Relaxed structures: In0.4375Al0.5625As/GaAs0.0625Sb0.9375 on InP(001)

Each layer is strained to the substrate's lattice, and an alloy is one quasirandom cell.

A superlattice of the two layers (Al14As26Ga24In10Sb22), relaxed in r2SCAN:
96
Lattice="8.3226 0 0 0 8.3226 0 0 0 36.1756" pbc="T T T"
In 0.002 4.179 0.722
Al 4.153 4.179 0.713
Al 4.176 8.305 0.796
In 8.294 8.305 0.775
As 6.129 4.16 2.206
As 2.188 4.255 2.173
As 2.168 8.229 2.219
As 6.144 0.002 2.297
Al 6.193 2.109 3.627
Al 2.126 6.223 3.632
Al 6.195 6.214 3.614
In 2.129 2.098 3.672
As 8.316 6.138 4.919
As 8.203 2.183 5.04
As 4.168 6.236 5.052
As 4.288 2.083 5.176
Al 4.19 4.194 6.467
Al 8.284 4.197 6.454
Al 4.197 8.288 6.464
In 8.28 8.286 6.46
As 2.086 4.164 7.759
As 2.189 0.002 7.852
As 6.226 4.275 7.874
As 6.124 8.215 7.97
In 2.148 2.11 9.399
In 6.188 2.107 9.392
In 2.145 6.216 9.398
Al 6.193 6.22 9.392
As 8.217 6.233 10.75
As 0.002 2.088 10.873
As 4.287 6.216 10.967
As 4.173 2.1 11.087
Al 4.207 4.194 12.418
In 8.271 4.202 12.39
Al 4.2 8.286 12.37
In 8.282 8.281 12.364
As 2.172 4.284 13.787
As 2.179 8.2 13.764
As 6.14 8.318 13.902
As 6.144 4.164 13.962
In 2.114 2.075 15.205
Al 2.114 6.249 15.248
Al 6.208 2.053 15.292
Al 6.209 6.267 15.296
As 0.02 6.268 16.603
As 8.255 2.055 16.675
As 4.141 6.263 16.678
As 4.229 2.058 16.752
Ga 4.169 4.177 18.035
Ga 8.314 4.177 17.975
Ga 0.066 8.308 18.074
Ga 4.092 8.305 18.118
Sb 2.065 4.16 19.561
Sb 6.257 4.183 19.591
As 2.069 8.321 19.552
Sb 6.252 8.301 19.609
Ga 2.073 1.982 21.042
Ga 2.073 6.338 21.041
Ga 6.248 2.083 21.137
Ga 6.249 6.239 21.184
Sb 0.022 2.062 22.68
Sb 4.139 2.063 22.671
Sb 0.034 6.259 22.696
Sb 4.128 6.259 22.685
Ga 0.021 4.157 24.249
Ga 4.143 4.157 24.248
Ga 0.001 0.003 24.279
Ga 4.16 0.003 24.277
Sb 2.078 0.002 25.849
Sb 6.245 0 25.847
Sb 2.079 4.159 25.845
Sb 6.246 4.161 25.838
Ga 2.074 2.083 27.414
Ga 6.249 2.07 27.437
Ga 2.075 6.24 27.416
Ga 6.249 6.253 27.438
Sb 0.019 2.064 29.02
Sb 4.145 2.063 28.987
Sb 0.017 6.259 29.026
Sb 4.146 6.26 28.993
Ga 4.159 4.158 30.524
Ga 4.07 0.004 30.604
Ga 0.004 4.158 30.575
Ga 0.096 0.004 30.653
As 2.109 0.003 32.11
Sb 6.218 0.014 32.109
Sb 6.215 4.149 32.117
Sb 2.109 4.161 32.121
Ga 2.131 1.981 33.607
Ga 2.132 6.345 33.599
Ga 6.192 2.074 33.707
Ga 6.192 6.249 33.657
Sb 0.025 2.056 35.146
Sb 0.007 6.268 35.106
Sb 4.134 2.05 35.324
Sb 4.157 6.274 35.285
